Relaxed structures: MgMo on amorphous SiO2

The learned potential PET-MAD made the oxide and the electrode by melting and quenching. DFT then relaxed the atoms toward forces of 0.1 eV/Å.

A periodic stack of oxide and electrode (Mg31Mo31O68Si34), relaxed in r2SCAN:
164
Lattice="10.5 0 0 0 10.5 0 0 0 25.0789" pbc="T T T"
Si 6.206 4.998 0.227
Si 3.501 6.018 0.275
O 8.701 2.735 0.532
Si 3.681 0.261 0.599
O 4.974 9.749 0.618
O 2.667 4.659 0.657
O 4.99 5.83 0.845
Si 10.48 7.162 0.815
O 0.333 5.587 0.909
O 8.86 7.205 0.93
O 7.554 9.911 0.922
O 2.914 7.321 0.984
O 2.377 9.901 1.013
O 0.634 2.904 1.279
O 7.38 4.925 1.35
Si 1.276 4.402 1.452
O 3.735 1.562 1.567
Si 9.655 2.362 1.794
Si 2.291 8.522 1.842
Si 8.078 6.234 1.973
O 0.721 8.068 1.967
O 9.486 0.744 2.102
Si 8.032 0.007 2.358
O 6.89 7.065 2.673
O 7.15 1.207 2.975
Si 3.988 1.904 3.119
O 9.293 3.164 3.15
O 1.406 4.55 3.071
O 9.216 5.899 3.068
O 3.142 8.843 3.202
O 5.262 2.899 3.45
O 7.846 9.347 3.505
O 3.249 6.388 3.689
O 4.696 0.624 3.874
O 2.709 2.457 3.908
Si 7.065 7.987 3.977
Si 6.045 1.576 4.089
Si 3.878 7.826 4.249
Si 1.772 3.666 4.375
O 5.485 8.102 4.495
Si 9.426 6.216 4.631
Si 9.327 3.102 4.811
Si 2.126 6.346 4.94
O 0.5 6.675 4.859
O 8.177 7.26 4.989
O 0.512 2.916 5.08
O 9.153 4.77 5.379
O 2.273 4.792 5.463
O 6.463 1.623 5.622
O 2.94 7.63 5.637
Mg 8.185 1.363 6.583
Mg 0.605 2.021 7.02
Mg 5.519 2.355 7.225
Mg 8.597 4.418 7.423
Mg 10.151 9.3 7.59
Mg 3.021 0.658 8.315
Mg 2.598 3.886 8.41
Mg 7.748 7.366 8.455
Mg 5.642 4.994 8.866
Mo 9.41 1.046 9.082
Mg 6.229 10.282 9.199
Mg 0.357 6.415 9.327
Mo 10.26 3.374 9.453
Mo 7.474 2.552 9.634
Mg 3.984 7.702 9.694
Mo 4.691 2.379 9.875
Mo 8.356 5.138 10.237
Mg 1.133 9.848 10.291
Mo 1.862 2.202 10.692
Mg 8.69 9.169 10.761
Mo 3.969 0.11 10.983
Mo 3.371 4.851 11.023
Mo 6.552 6.862 11.057
Mo 0.743 4.444 11.525
Mo 9.869 1.417 11.567
Mo 5.838 4.16 11.577
Mo 6.628 1.196 11.656
Mg 1.812 7.25 11.8
Mo 5.434 8.816 11.887
Mo 8.626 3.588 12.165
Mo 9.397 6.534 12.292
Mo 4.037 2.435 12.53
Mo 2.156 0.698 12.728
Mo 4.355 6.404 12.856
Mo 7.533 8.727 13.235
Mg 0.055 9.159 13.198
Mo 7.212 5.775 13.387
Mo 0.748 2.593 13.529
Mo 2.567 4.528 13.544
Mo 8.45 0.567 13.591
Mo 6.385 2.717 13.721
Mg 3.156 8.788 13.936
Mg 5.369 0.115 14.005
Mo 9.986 4.953 14.124
Mo 1.373 6.602 14.575
Mo 8.835 2.744 14.661
Mo 4.952 4.583 14.715
Mo 5.798 7.579 14.745
Mg 3.303 1.951 15.167
Mg 9.041 7.42 15.235
Mg 0.089 0.593 15.525
Mo 3.511 6.439 15.759
Mg 7.461 9.796 15.963
Mg 7.505 4.887 16.051
Mg 1.051 3.898 16.171
Mg 6.173 2.026 16.412
Mg 1.489 8.653 16.588
Mg 4.465 9.415 16.849
Mg 3.866 3.96 17.317
Mg 2.071 1.077 17.673
Mg 5.552 6.963 17.822
Mg 1.974 6.098 18.162
O 6.93 0.086 18.983
O 9.071 1.531 19.389
O 6.26 6.227 19.399
O 1.448 1.692 19.565
Si 6.072 9.214 19.601
Si 7.587 1.158 19.998
O 4.104 2.311 19.966
O 6.707 2.527 20.089
O 1.128 5.631 20.072
Si 10.397 1.822 20.226
Si 2.705 1.941 20.666
O 7.286 8.607 20.748
O 10.266 3.365 20.762
Si 5.347 2.933 20.861
Si 6.091 5.85 20.907
O 5.128 4.51 20.992
O 5.362 9.957 21.013
Si 1.001 4.311 21.163
O 2.842 7.062 21.336
O 0.012 0.72 21.368
O 2.233 3.302 21.427
Si 1.311 6.652 21.426
O 7.672 0.559 21.526
O 2.871 0.647 21.573
O 7.495 5.372 21.618
O 0.401 7.919 21.776
Si 6.765 9.706 21.848
O 5.339 6.971 21.895
O 5.214 2.302 22.365
O 0.952 5.37 22.399
Si 3.911 7.345 22.531
Si 10.408 0.422 22.939
O 8.779 7.109 23.015
O 3.59 8.893 22.969
Si 2.874 10.35 22.977
Si 8.111 5.658 23.073
Si 9.988 8.123 23.133
O 7.579 2.748 23.201
O 9.429 9.649 23.2
O 1.316 10.301 23.411
O 6.599 9.428 23.458
O 10.036 1.848 23.61
O 9.198 4.54 23.63
Si 6.083 2.461 23.715
O 3.563 6.342 23.764
Si 8.937 2.976 24.025
O 3.544 0.759 24.141
O 6.872 5.804 24.091
O 0.376 7.756 24.439
O 6.202 1.191 24.666
O 5.593 3.63 24.716
Si 6.364 10.121 24.918

A periodic stack of oxide and electrode (Mg31Mo31O68Si34), relaxed in r2SCAN:
164
Lattice="10.5 0 0 0 10.5 0 0 0 26.9325" pbc="T T T"
O 5.431 5.235 0.265
Si 3.564 8.329 0.304
Si 5.264 3.674 0.646
O 9.422 3.821 0.6
Si 0.344 4.623 0.732
O 6.766 3.075 0.768
O 1.656 3.679 0.911
Si 5.97 6.604 0.943
O 7.453 9.812 1.075
O 4.695 7.571 1.181
O 2.739 9.318 1.264
Si 8.237 3.105 1.468
O 8.703 1.583 1.696
O 2.557 1.411 1.779
O 4.234 3.52 1.898
Si 2.673 3.008 1.988
O 0.197 5.55 2.042
Si 8.345 0.087 2.187
O 6.829 6.215 2.261
O 9.687 9.732 2.383
Si 2.727 10.437 2.418
O 8.001 3.886 2.872
O 4.128 10.429 3.256
Si 7.538 5.336 3.43
O 0.448 7.69 3.444
O 1.532 10.079 3.44
O 2.191 3.441 3.454
Si 10.489 6.16 3.524
O 7.551 0.213 3.578
Si 0.149 9.259 3.6
O 8.908 6.045 3.948
O 4.823 7.243 4.1
O 6.38 5.132 4.581
O 0.983 5.438 4.586
Si 4.195 0.272 4.844
Si 2.159 4.344 4.785
O 3.651 5 5.024
Si 4.994 5.869 5.002
O 9.931 9.497 5.008
Si 7.075 0.014 5.096
O 5.668 0.857 5.245
O 3.006 1.28 5.159
O 6.637 8.938 5.292
Si 5.192 8.223 5.363
O 4.066 9.341 5.652
O 1.792 3.386 6.027
O 0.412 1.107 6.051
O 8.172 0.44 6.227
Si 1.868 1.767 6.247
O 5.245 6.876 6.377
Si 9.885 10.325 6.457
O 2.568 1.412 7.644
Mg 4.428 1.983 8.082
Mg 7.618 0.832 8.28
Mg 5.989 6.764 8.326
Mo 7.018 3.92 8.411
Mg 9.208 5.85 8.816
Mg 1.999 0.162 9.03
Mg 9.946 9.126 9.108
Mg 1.046 3.779 9.493
Mg 4.17 4.601 9.553
Mo 8.806 2.979 9.891
Mg 1.69 7.043 9.943
Mo 6.115 2.465 10.105
Mg 5.031 10.259 10.419
Mo 6.899 5.254 10.457
Mg 7.432 8.158 10.608
Mo 10.237 0.888 10.845
Mg 3.215 2.066 11.13
Mo 7.88 0.574 11.153
Mg 4.581 7.127 11.458
Mo 1.565 9.5 11.507
Mo 2.509 5.004 11.951
Mg 9.838 6.015 11.975
Mo 7.874 3.562 12.112
Mo 5.177 4.127 12.211
Mg 0.314 3.232 12.253
Mo 5.809 1.746 12.761
Mg 9.543 9.056 12.768
Mo 2.002 7.329 12.906
Mg 3.654 10.413 13.127
Mg 6.729 9.558 13.234
Mo 0.952 0.654 13.256
Mo 8.761 1.491 13.465
Mg 7.074 6.346 13.534
Mo 3.182 2.759 13.848
Mo 4.033 5.571 13.958
Mo 1.163 5.109 14.248
Mo 9.062 4.316 14.371
Mo 6.372 3.642 14.735
Mg 4.5 8.305 14.72
Mo 1.467 8.896 14.708
Mo 9.918 7.035 14.906
Mo 0.751 2.548 14.98
Mo 7.023 1.134 15.316
Mo 4.627 1.241 15.543
Mo 2.347 0.688 15.743
Mg 9.757 10.335 15.681
Mo 2.485 6.616 15.771
Mo 3.351 4.021 15.925
Mo 8.857 2.563 16.11
Mo 5.566 5.931 16.217
Mg 7.383 8.415 16.18
Mo 8.245 5.649 16.297
Mg 0.473 4.649 16.958
Mo 5.835 3.757 17.228
Mg 3.485 8.934 17.309
Mg 0.262 7.659 17.42
Mg 6.683 1.102 18.034
Mg 3.48 2.094 18.057
Mg 3.584 5.59 18.276
Mg 8.384 3.873 18.545
Mg 6.656 6.367 18.66
O 0.122 7.685 19.5
Mg 5.692 3.451 20.007
O 1.051 2.259 20.24
O 0.5 5.017 20.402
O 1.813 10.025 20.565
Si 10.45 6.509 20.728
Si 0.749 8.764 20.667
Si 0.405 3.527 21.058
Si 1.667 1.053 21.195
O 9.322 3.203 21.226
O 9.858 9.428 21.197
O 8.979 6.421 21.431
O 0.974 7.443 21.656
O 2.971 1.799 21.867
O 6.744 3.037 21.853
O 8.413 0.813 22.115
Si 8.271 2.397 22.141
O 3.837 7.138 22.123
O 6.648 7.562 22.239
O 0.571 0.875 22.406
Si 9.744 10.445 22.435
O 1.161 3.597 22.503
O 3.608 4.485 22.485
Si 7.946 6.669 22.665
Si 2.701 3.149 22.784
Si 5.185 7.633 22.951
O 7.281 5.299 23.197
Si 3.567 5.936 23.248
Si 6.876 3.783 23.382
O 5.005 9.11 23.554
O 8.239 2.929 23.697
O 8.73 7.309 23.912
O 9.681 9.737 23.861
O 4.929 6.421 24.07
O 3.06 2.725 24.299
O 5.615 3.455 24.279
O 2.311 5.923 24.265
O 4.944 0.914 24.699
Si 9.655 8.368 24.712
Si 4.522 2.438 24.929
O 0.626 7.77 24.926
Si 5.209 9.853 24.973
Si 1.536 6.588 25.541
O 6.724 9.648 25.484
O 4.204 9.249 26.07
O 9.058 8.724 26.165
O 0.611 5.503 26.32
O 4.475 2.812 26.473
O 2.595 7.219 26.58
Si 7.54 8.908 26.673
O 6.957 7.416 26.89

A periodic stack of oxide and electrode (Mg31Mo31O68Si34), relaxed in r2SCAN:
164
Lattice="10.5 0 0 0 10.5 0 0 0 27.7333" pbc="T T T"
O 5.06 1.664 0.476
Si 9.325 7.571 0.967
O 7.934 8.358 1.216
O 2.969 0.403 1.261
Si 6.434 8.924 1.34
O 10.465 8.511 1.586
O 9.555 6.13 1.695
Si 5.496 1.367 2.005
O 6.221 10.413 2.053
O 5.689 7.751 2.164
O 0.818 0.287 2.351
O 1.634 5.866 2.602
Si 2.352 0.764 2.768
O 6.117 2.712 2.753
Si 10.43 9.56 2.786
Si 0.043 5.587 2.877
O 4.12 1.621 3.006
O 10.379 3.993 3.04
O 3.822 4.316 3.051
O 8.912 10.021 3.206
O 1.754 2.155 3.474
Si 4.719 3.097 3.592
Si 2.868 5.538 3.614
Si 5.399 7.25 3.65
O 3.854 6.817 3.721
O 2.89 10.132 3.858
Si 0.328 2.769 4.011
O 9.474 1.869 4.108
O 0.538 8.905 4.132
O 6.338 6.064 4.301
O 10.091 6.324 4.252
Si 8.719 0.502 4.489
O 5.724 8.526 4.613
O 7.129 0.624 4.83
O 2.245 5.226 5.058
O 4.846 3.238 5.183
Si 3.154 10.044 5.447
O 0.642 3.22 5.524
O 4.421 0.585 5.685
Si 0.322 9.366 5.665
Si 9.896 6.567 5.825
O 9.516 10.34 5.761
Si 6.803 5.993 5.879
Si 6.022 0.609 6.021
O 8.299 6.529 6.11
O 1.669 10.17 6.148
Si 5.334 8.435 6.19
O 3.74 8.695 6.188
Si 1.508 4.394 6.315
O 10.486 7.969 6.407
O 6.654 4.518 6.48
Si 5.548 3.338 6.675
O 0.115 5.409 6.712
O 5.811 7.001 6.734
O 6.333 1.911 6.899
O 6.21 9.68 6.88
O 4.642 3.499 7.97
Mg 2.763 3.966 8.587
Mg 10.051 5.083 8.674
Mg 7.246 9.76 8.785
Mg 0.072 1.573 8.96
Mg 5.523 2.672 9.767
Mg 3.839 7.214 9.898
Mg 6.791 5.638 10.056
Mg 1.387 9.116 10.365
Mo 8.468 3.329 10.601
Mo 8.596 0.742 10.721
Mo 0.829 3.613 10.71
Mo 2.471 1.671 10.836
Mg 4.778 10.098 10.793
Mo 1.208 6.082 10.888
Mg 3.643 4.573 11.436
Mo 9.313 5.725 11.402
Mg 8.134 8.546 11.565
Mo 0.243 0.673 11.914
Mo 6.829 1.354 12.164
Mo 6.664 3.831 12.537
Mo 4.487 1.963 12.569
Mo 9.635 2.882 12.775
Mg 6.089 6.543 12.837
Mg 3.078 7.313 12.98
Mo 1.99 2.639 13.065
Mo 1.066 5.186 13.21
Mg 0.141 8.078 13.18
Mg 2.81 10.252 13.225
Mg 5.72 9.686 13.724
Mo 8.658 0.07 13.761
Mo 8.755 5.436 13.878
Mo 3.928 4.561 14.224
Mo 0.525 0.524 14.519
Mo 7.977 7.897 14.539
Mo 7.839 2.518 14.606
Mo 5.418 2.135 14.874
Mo 0.273 3.483 15.056
Mo 6.654 4.879 15.343
Mo 2.216 6.008 15.402
Mg 5.058 7.328 15.503
Mo 1.944 8.627 15.633
Mg 2.7 1.957 15.696
Mo 10.287 6.289 15.804
Mo 9.98 8.973 15.915
Mo 7.332 10.104 16.059
Mo 9.592 1.464 16.395
Mo 4.388 4.128 16.484
Mo 8.76 4.321 16.608
Mg 4.332 10.112 16.555
Mg 7.778 7.335 17.205
Mg 6.864 2.19 17.332
Mg 1.288 0.14 17.644
Mg 1.425 4.145 17.552
Mg 3.476 6.642 17.824
Mo 8.864 10.142 17.995
Mg 0.705 7.808 18.164
Mg 6.378 4.897 18.351
Mg 4.053 2.189 18.55
Mg 9.629 2.561 18.922
Mg 6.147 10.187 18.949
Mg 9.459 5.571 19.049
Mg 1.692 5.564 20.148
O 7.76 10.064 20.087
Si 0.34 9.12 20.508
O 6.975 7.735 21.016
O 0.405 0.23 21.052
Si 7.985 9.038 21.295
O 1.696 8.56 21.353
O 9.53 8.556 21.4
O 4.399 8.183 21.697
O 5.341 5.697 21.771
O 2.781 6.2 21.781
Si 5.755 7.28 21.955
Si 2.857 7.848 22.13
O 1.165 2.36 22.306
O 3.425 3.77 22.397
Si 0.653 0.825 22.51
Si 3.965 5.282 22.522
O 7.504 9.573 22.784
Si 2.078 3.322 23.215
O 6.184 7.468 23.505
O 1.662 0.021 23.564
O 9.905 0.677 23.607
O 1.258 4.671 23.636
O 2.697 7.913 23.742
O 4.087 5.75 24.07
Si 7.022 8.733 24.084
O 2.512 2.595 24.584
Si 0.46 0.01 24.708
Si 3.316 6.942 24.89
O 8.25 8.124 24.932
O 10.21 6.304 24.972
Si 0.938 5.252 25.135
O 6.027 9.574 25.06
O 0.134 9.044 25.308
Si 9.676 7.737 25.558
O 2.162 6.16 25.715
O 0.725 1.119 25.879
O 4.197 7.839 25.893
Si 1.637 2.474 25.95
O 0.799 3.893 26.064
Si 4.973 9.225 26.247
O 3.926 10.447 26.517
O 2.696 2.26 27.146
O 9.535 7.439 27.126
O 5.799 9.003 27.608
Si 3.632 1.051 27.679
